Relaxed surfaces of BaMnTeO6 (P-31c)

Miller indices refer to the conventional cell with roughly a = 5.1 Å, c = 11.6 Å. A slab's termination, or an adsorbate's site, needn't be the most stable one. Unless it was free, the lattice is the bulk crystal's, which may come from another functional.

A (10-12) slab (8 Ba, 8 Mn, 48 O and 8 Te atoms), relaxed in r2SCAN:
72
Lattice="5.1086 0 0 0 14.6276 0 0 0 28.6133" pbc="T T F"
O 2.907 2.128 7.867
O 4.132 4.699 8.013
O 1.601 11.921 8.04
O 0.431 9.396 8.176
Te 2.62 3.736 8.678
O 1.583 5.357 8.677
Mn 0.12 10.964 8.749
O 4.206 12.723 8.783
Ba 2.609 8.078 8.912
Ba 5.042 0.586 8.987
O 0.957 3.103 9.434
O 3.572 10.419 9.549
Mn 0.032 4.749 9.62
Te 2.627 12.102 9.631
O 4.556 6.513 10.045
O 2.002 13.905 10.091
O 3.608 3.762 10.283
O 1.042 11.143 10.302
O 0.697 4.875 11.378
O 1.664 7.608 11.406
O 4.138 0.35 11.454
O 3.199 12.276 11.481
Te 0.066 6.629 11.879
Mn 2.57 13.975 11.924
O 1.594 0.964 12.288
O 4.179 8.235 12.257
Ba 5.058 10.741 12.625
Ba 2.512 3.437 12.705
O 3.608 5.9 12.75
O 1.016 13.246 12.77
Te 0.018 0.234 13.121
Mn 2.617 7.505 13.076
O 1.071 6.501 13.526
O 1.991 9.219 13.626
O 3.533 13.874 13.564
O 4.511 1.976 13.705
O 3.152 7.482 14.908
O 0.563 0.24 14.988
O 4.13 10.212 15.049
O 1.483 2.957 15.088
Mn 5.046 1.953 15.537
Te 2.536 9.224 15.492
O 1.538 10.84 15.843
O 4.055 3.558 15.863
Ba 0.042 6.022 15.908
Ba 2.605 13.345 15.988
O 0.961 8.495 16.325
O 3.484 1.223 16.357
Te 2.488 2.829 16.735
Mn 5.092 10.111 16.69
O 4.464 11.81 17.132
O 0.89 1.85 17.208
O 1.858 4.583 17.235
O 3.525 9.109 17.159
O 4.055 5.697 18.33
O 1.513 12.943 18.312
O 0.552 10.181 18.523
O 3.107 2.946 18.568
Mn 2.523 4.71 18.994
Te 5.036 11.984 18.982
O 4.091 13.667 19.065
O 1.598 6.355 19.179
Ba 2.621 8.873 19.626
Ba 5.054 1.38 19.702
O 3.457 11.363 19.831
O 0.971 4.102 19.936
Te 5.043 5.722 19.935
Mn 2.435 13.122 19.865
O 2.123 0.062 20.438
O 3.531 4.759 20.601
O 0.954 12.165 20.574
O 4.756 7.33 20.746

A (0001) slab (4 Ba, 4 Mn, 24 O and 4 Te atoms), relaxed in r2SCAN:
36
Lattice="5.1086 0 0 0 8.8484 0 0 0 27.4479" pbc="T T F"
Ba 2.587 4.376 8.345
O 1.947 0.045 9.742
O 4.065 1.765 9.716
O 4.595 4.429 9.702
O 1.576 6.1 9.725
O 4.142 7.077 9.678
O 1.568 2.728 9.776
Mn 2.552 1.453 10.806
Mn 0.005 5.924 10.805
Te 2.581 7.414 10.758
Te 5.086 2.912 10.866
O 3.182 0.026 11.877
O 0.978 1.662 11.911
O 3.492 2.731 11.918
O 0.57 4.433 11.895
O 3.563 6.141 11.866
O 0.995 7.138 11.857
Ba 2.546 4.476 13.724
Ba 0.008 8.797 13.724
O 4.171 1.693 15.53
O 1.576 2.763 15.537
O 4.481 4.398 15.571
O 1.559 6.134 15.591
O 4.1 7.132 15.582
O 1.984 8.839 15.553
Te 2.577 1.512 16.582
Mn 0.002 2.971 16.642
Mn 2.55 7.348 16.643
Te 5.082 5.859 16.69
O 0.987 1.696 17.672
O 3.598 2.66 17.732
O 0.607 4.379 17.706
O 0.978 7.172 17.723
O 3.068 8.844 17.746
O 3.521 6.196 17.77
Ba 5.076 0.049 19.103

A (10-13) slab (16 Ba, 16 Mn, 96 O and 16 Te atoms), relaxed in r2SCAN:
144
Lattice="10.2172 0 0 -2.5543 17.6589 0 0 0 28.319" pbc="T T F"
O 4.21 14.706 8.152
O -0.869 14.897 8.181
Ba 2.467 11.554 8.478
O 1.663 13.826 8.636
O 6.837 13.826 8.668
O 3.003 17.121 8.819
O -2.262 17.185 8.827
Mn 2.736 15.469 9.074
Mn 7.782 15.493 9.078
O 4.201 3.869 9.404
O 9.297 3.855 9.403
O 2.977 6.44 9.609
O 8.046 6.415 9.624
O -0.448 12.317 9.618
Te 5.263 14.117 9.644
Ba 2.612 0.461 9.712
Ba 7.853 0.49 9.669
O 4.535 12.289 9.662
Te 0.081 14.187 9.663
O 1.642 3.136 9.955
O 6.741 3.109 9.975
O 1.111 15.782 10.061
O 6.173 15.771 10.089
Te 2.687 4.735 10.182
Te 7.782 4.707 10.195
O 3.662 14.888 10.519
O -1.472 14.987 10.546
O 6.617 10.821 10.729
O 1.558 10.855 10.717
Mn 0.098 3.583 10.993
Mn 5.188 3.562 11.006
O 9.693 1.808 11.144
O 1.048 5.235 11.072
O 6.157 5.201 11.114
O 4.543 1.792 11.158
Ba -0.17 7.634 11.297
Ba 5.039 7.639 11.291
O -0.967 10.107 11.374
O 4.086 10.077 11.365
Mn 5.125 11.732 11.41
Mn -0.01 11.788 11.377
O 0.663 13.529 11.411
O 5.787 13.466 11.403
O 3.683 4.516 11.771
O 8.805 4.515 11.772
O 1.678 0.488 12.3
O 6.785 0.498 12.29
Te 7.66 10.629 12.324
O -1.572 12.296 12.342
Te 2.538 10.622 12.385
O 3.538 12.263 12.401
O 7.088 8.761 12.541
O 1.92 8.778 12.568
O 0.722 3.176 12.72
O 5.8 3.157 12.735
Ba 2.528 14.808 12.822
Ba 7.603 14.813 12.829
Te 5.175 1.334 12.939
Te 0.08 1.357 12.933
O 6.061 11.447 13.037
O 0.944 11.467 13.021
O 1.629 17.348 13.04
O 6.745 17.376 13.011
O -1.067 7.522 13.729
O 4.039 7.542 13.724
Mn 7.739 0.285 13.942
O 3.615 1.907 13.923
O 8.726 1.932 13.899
Mn 2.617 0.263 13.966
O 8.242 10.216 14.141
O 4.552 16.172 14.13
Ba 2.572 4.351 14.166
Ba 7.646 4.364 14.153
O 3.111 10.203 14.189
O -0.579 16.158 14.178
O 1.491 6.783 14.42
O 6.602 6.808 14.396
Mn 2.478 8.431 14.377
Mn 7.6 8.453 14.353
O 1.067 1.194 14.59
O 6.178 1.173 14.595
O 0.918 8.999 15.308
O 6.034 9.026 15.279
O 1.602 14.927 15.282
O 6.719 14.907 15.298
Te -0.08 7.358 15.386
Te 5.042 7.382 15.38
Ba 0.06 11.562 15.49
Ba 5.135 11.566 15.497
O -0.722 5.54 15.599
O 4.417 5.559 15.584
O 0.575 17.614 15.778
O 5.743 17.596 15.751
O 4.125 14.111 15.918
Te 5.125 15.753 15.934
O 3.432 8.217 16.029
O 8.539 8.227 16.019
O -0.982 14.078 15.977
Te 0.003 15.745 15.995
O 1.412 4.201 16.547
O 6.534 4.199 16.548
O 7 12.845 16.909
O 1.876 12.909 16.916
Mn 2.538 14.642 16.909
Mn 7.673 14.587 16.942
O -1.587 16.268 16.945
Ba 0.17 1.082 17.022
Ba 5.178 1.076 17.028
O 3.577 16.298 16.954
O 4.06 3.515 17.205
O 9.169 3.481 17.247
O 0.524 6.908 17.175
O 5.674 6.924 17.162
Mn -0.098 5.132 17.326
Mn 5.029 5.154 17.313
O 6.105 15.519 17.602
O 1.046 15.553 17.59
O -1.083 11.388 17.773
O 4.001 11.486 17.8
Te 2.435 4.008 18.124
Te 7.53 3.981 18.137
O 1.49 10.604 18.23
O 3.477 5.606 18.344
O 6.552 10.592 18.258
O 8.575 5.58 18.364
Ba 2.364 8.226 18.65
Ba 7.606 8.255 18.607
O 2.172 2.3 18.695
O 7.24 2.275 18.71
Te 7.582 12.187 18.656
Te 2.4 12.257 18.675
O 3.128 14.085 18.657
O 8.111 14.058 18.701
O 6.016 4.846 18.915
O 0.92 4.861 18.916
Mn -0.119 10.881 19.241
Mn 4.927 10.906 19.245
O -0.292 9.189 19.493
O 4.66 9.253 19.501
O 0.826 12.548 19.651
O 6 12.548 19.683
Ba 5.196 14.821 19.842
O 8.532 11.478 20.138
O 3.453 11.668 20.167

A (11-24) slab (12 Ba, 12 Mn, 72 O and 12 Te atoms), relaxed in r2SCAN:
108
Lattice="8.8484 0 0 0 15.4941 0 0 0 25.9393" pbc="T T F"
O 0.096 4.779 7.739
O 8.752 12.525 7.739
O 2.717 2.541 7.915
O 6.131 10.288 7.915
O 6.567 2.119 8.155
O 6.232 5 8.184
O 2.28 9.865 8.155
O 2.616 12.747 8.184
O 2.684 5.386 8.325
Ba 0.327 7.712 8.273
O 6.165 13.134 8.325
Ba 8.521 15.458 8.273
Mn 7.447 3.551 8.434
Mn 1.401 11.298 8.434
Te 1.561 3.825 8.467
Te 7.287 11.573 8.467
O 0.159 2.528 8.826
O 8.689 10.275 8.827
O 4.521 6.764 9.794
O 4.328 14.511 9.794
Ba 4.552 1.693 9.866
Ba 4.295 9.441 9.866
Te 5.962 5.506 10.001
O 7.306 6.91 10.015
Te 2.887 13.253 10.001
O 1.542 14.657 10.015
O 7.129 3.925 10.18
Mn 3.038 5.637 10.159
O 1.838 7.116 10.182
O 1.721 11.671 10.18
Mn 5.81 13.384 10.159
O 7.01 14.863 10.182
O 1.769 4.19 10.312
O 7.08 11.938 10.312
O 4.433 4.373 10.39
O 4.416 12.12 10.39
O 8.827 0.71 11.734
O 0.022 8.457 11.734
O 2.709 0.86 11.934
O 6.242 5.751 11.904
Mn 7.447 7.203 11.934
O 6.139 8.607 11.935
O 2.607 13.497 11.904
Mn 1.402 14.95 11.934
O 2.843 5.907 12.038
O 6.005 13.654 12.038
O 6.07 1.046 12.127
Ba 8.764 3.388 12.14
Te 1.537 7.316 12.099
O 2.779 8.793 12.127
Ba 0.084 11.135 12.14
Te 7.312 15.063 12.099
O 0.084 6.058 12.251
O 8.764 13.805 12.251
O 4.34 2.364 13.688
O 4.508 10.111 13.688
Te 2.888 1.106 13.84
Ba 4.508 5.034 13.799
O 7.203 7.376 13.812
Te 5.961 8.853 13.84
Ba 4.34 12.781 13.799
O 1.646 15.123 13.812
O 1.581 2.515 13.901
O 7.268 10.262 13.901
Mn 5.826 1.219 14.006
O 7.031 2.671 14.035
O 1.715 7.562 14.005
Mn 3.023 8.966 14.006
O 1.818 10.419 14.035
O 7.133 15.309 14.005
O 4.446 7.712 14.206
O 4.402 15.459 14.206
O 8.84 4.049 15.549
O 0.008 11.796 15.549
O 2.655 4.232 15.627
O 6.193 11.978 15.627
O 2.586 1.306 15.757
Mn 1.386 2.785 15.78
O 6.144 4.497 15.759
O 6.262 9.053 15.757
Mn 7.463 10.532 15.78
O 2.704 12.245 15.759
O 5.966 1.512 15.925
Te 7.311 2.916 15.938
O 2.882 9.259 15.925
Te 1.538 10.663 15.938
O 8.752 1.658 16.145
Ba 8.72 6.729 16.073
O 0.097 9.405 16.145
Ba 0.129 14.475 16.073
O 4.265 5.894 17.113
O 4.584 13.641 17.113
Te 2.863 4.597 17.472
Mn 5.826 4.871 17.505
Te 5.985 12.343 17.473
Mn 3.023 12.618 17.505
O 1.74 3.036 17.614
O 7.108 10.782 17.615
Ba 4.097 0.71 17.666
Ba 4.751 8.458 17.666
O 7.041 3.422 17.756
O 6.705 6.303 17.784
O 1.808 11.169 17.756
O 2.144 14.051 17.784
O 1.707 5.881 18.025
O 7.142 13.628 18.025
O 4.328 3.643 18.2
O 4.521 11.391 18.201
